Relaxed surfaces of Ga3AlNd4Sr4O16 (C2)

Miller indices refer to the conventional cell with roughly a = 7.6 Å, b = 7.6 Å, c = 12.4 Å, beta = 90.1°. A slab's termination, or an adsorbate's site, needn't be the most stable one. Unless it was free, the lattice is the bulk crystal's, which may come from another functional.

A (001) slab (1 Al, 3 Ga, 4 Nd, 16 O and 4 Sr atoms), relaxed in r2SCAN with the first 8 atoms held:
28
Lattice="5.406 0 0 -0.0047 5.406 0 0 0 25.9802" pbc="T T F"
Nd 2.613 5.382 11.534
Sr 5.394 2.729 11.627
O 0.15 5.367 11.835
O 2.622 2.874 11.929
O 2.755 0.191 13.88
O 5.202 2.646 14.022
Sr 5.382 0.028 14.26
Nd 2.752 2.667 14.286
O 5.317 0.238 7.822
O 2.909 2.651 7.847
Sr 2.682 0.016 7.981
Nd 5.256 2.586 8.206
O 1.329 4.003 9.679
O 1.384 1.393 9.83
Al 2.672 2.722 9.774
O 3.984 4.06 9.848
Ga 5.383 5.404 9.83
O 4.002 1.406 9.973
O 1.42 3.997 15.881
O 1.332 1.376 16.043
Ga 2.671 0.036 16.124
Ga 5.362 2.729 16.051
O 4.011 4.09 16.059
O 3.927 1.462 16.24
Nd 2.527 2.859 17.751
Sr 5.361 0.038 17.884
O 0.192 2.817 18.087
O 2.568 5.214 18.124

A (20-3) slab (4 Al, 12 Ga, 16 Nd, 64 O and 16 Sr atoms), relaxed in r2SCAN with the first 44 atoms held:
112
Lattice="7.642 0 0 3.821 16.885 0 0 0 26.8628" pbc="T T F"
Nd 5.654 0.068 11.751
Sr 7.645 8.422 11.803
O 3.823 11.096 11.822
Sr 5.743 16.873 11.801
Nd 3.831 8.508 11.858
O 1.858 2.593 11.996
Ga 3.816 2.593 11.996
O 5.798 2.593 11.996
Al 7.644 2.593 11.996
Ga 5.73 11.001 12.03
Ga 9.551 11.07 11.963
Nd 7.652 13.563 12.134
Nd 5.654 5.118 12.241
Sr 1.922 5.198 12.191
O 7.644 10.975 12.17
Sr 3.824 13.649 12.189
O 3.903 1.021 13.228
O 7.618 3.944 13.27
O 3.886 6.615 13.281
O 5.549 9.5 13.322
O 9.725 9.398 13.421
O 5.78 12.332 13.402
O 9.515 12.332 13.402
O 9.725 15.267 13.382
O 7.707 1.165 13.522
O 3.797 3.836 13.533
O 5.549 15.165 13.481
O 7.724 6.758 13.575
Sr 5.743 2.581 14.612
Nd 1.833 2.661 14.562
Sr 3.824 11.015 14.614
O 7.644 13.689 14.633
Nd 7.652 11.102 14.669
O 1.977 5.186 14.807
Al 3.823 5.186 14.807
O 5.679 5.186 14.807
Ga 7.637 5.186 14.807
Ga 9.551 13.594 14.84
Ga 5.73 13.664 14.774
Nd 3.831 16.156 14.945
Sr 5.743 7.792 15.002
O 3.823 13.568 14.981
Sr 7.645 16.242 15
Nd 1.833 7.711 15.052
O 7.675 1.668 8.188
O 1.857 4.494 8.237
O 5.841 6.424 8.199
O 9.597 10.143 8.157
O 4.06 12.925 8.207
O 7.577 15.051 8.238
Sr 9.706 14.257 8.796
Sr 3.705 5.806 8.955
Nd 7.838 5.796 9.018
Nd 5.61 14.318 9.035
O 3.873 8.386 9.147
O 7.607 8.353 9.074
O 5.793 16.807 9.145
Ga 7.618 0.138 9.228
Ga 9.542 8.581 9.177
O 9.467 16.817 9.199
Ga 5.741 7.997 9.285
Nd 3.698 11.005 9.312
Al 7.636 16.514 9.336
Nd 1.75 2.556 9.375
Sr 5.756 2.557 9.374
Sr 7.665 10.944 9.388
O 3.795 1.343 10.307
O 1.87 6.922 10.303
O 3.825 15.344 10.281
O 5.682 9.825 10.384
O 7.596 4.037 10.535
O 9.387 12.52 10.567
O 3.965 4.168 10.749
O 9.582 9.636 10.748
O 6.002 12.726 10.662
O 7.597 1.219 10.799
O 5.729 7.019 10.944
O 7.695 15.523 10.918
O 5.819 0.583 15.898
O 7.701 9.145 15.908
O 3.824 6.552 16.003
O 2.022 1.01 16.098
O 7.644 3.664 16.096
O 9.315 12.034 16.129
O 5.906 11.98 16.229
O 5.723 14.914 16.165
O 3.954 3.779 16.302
O 7.614 6.45 16.474
O 3.824 9.274 16.501
O 9.626 14.798 16.591
Nd 5.618 5.322 17.267
Sr 7.628 13.609 17.402
Al 7.629 8.115 17.469
Nd 3.974 13.528 17.492
Ga 9.583 16.54 17.536
Sr 1.982 5.059 17.598
Ga 3.756 7.603 17.586
O 1.825 7.814 17.627
O 5.788 7.806 17.615
Nd 3.653 1.871 17.717
O 3.944 16.248 17.699
O 7.552 16.287 17.742
Sr 7.785 1.866 17.79
Nd 5.55 10.29 17.823
Ga 5.76 15.833 17.832
Sr 9.622 10.334 17.899
O 5.651 1.155 18.628
O 3.974 6.074 18.609
O 7.52 9.544 18.594
O 3.869 11.585 18.582
O 2.023 2.927 18.666
O 5.719 14.236 18.748

A (001) slab (2 Al, 6 Ga, 8 Nd, 32 O and 8 Sr atoms), relaxed in r2SCAN with the first 29 atoms held:
56
Lattice="5.406 0 0 -0.0047 5.406 0 0 0 38.3905" pbc="T T F"
O 2.755 0.191 13.88
O 5.202 2.646 14.022
Sr 5.382 0.028 14.26
Nd 2.752 2.667 14.286
O 1.386 4.019 15.887
O 1.36 1.411 16.05
Ga 5.379 2.727 16.002
O 3.999 4.053 16.05
Ga 2.677 0.025 16.098
O 3.968 1.439 16.212
Sr 5.384 0.026 17.84
Nd 2.614 2.804 17.814
O 2.592 5.255 18.078
O 0.139 2.805 18.22
O 2.822 2.675 20.17
O 5.317 0.204 20.264
Sr 2.68 0.04 20.473
Nd 5.33 2.667 20.565
O 1.34 4.029 22.127
Ga 5.369 0.03 22.255
O 1.364 1.432 22.255
Al 2.669 2.738 22.255
O 3.981 4.051 22.255
O 3.961 1.41 22.383
Nd 2.596 5.399 23.945
Sr 5.377 2.746 24.037
O 0.133 5.384 24.246
O 2.606 2.89 24.34
O 2.739 0.208 26.29
O 5.314 0.238 7.823
O 2.913 2.648 7.847
Sr 2.684 0.017 7.981
Nd 5.257 2.587 8.21
O 1.33 4.002 9.67
O 1.386 1.393 9.829
Al 2.671 2.722 9.769
Ga 5.384 5.404 9.829
O 3.984 4.058 9.85
O 4.003 1.408 9.982
Nd 2.611 5.375 11.533
Sr 5.398 2.731 11.64
O 0.162 5.357 11.827
O 2.606 2.888 11.937
O 5.166 2.661 26.461
Sr 5.364 0.034 26.677
Nd 2.74 2.669 26.684
O 1.412 3.996 28.288
Ga 2.649 0.047 28.548
O 1.301 1.376 28.457
Ga 5.341 2.74 28.475
O 4 4.114 28.482
O 3.895 1.481 28.661
Nd 2.506 2.87 30.164
Sr 5.337 0.052 30.306
O 0.172 2.827 30.504
O 2.542 5.225 30.545
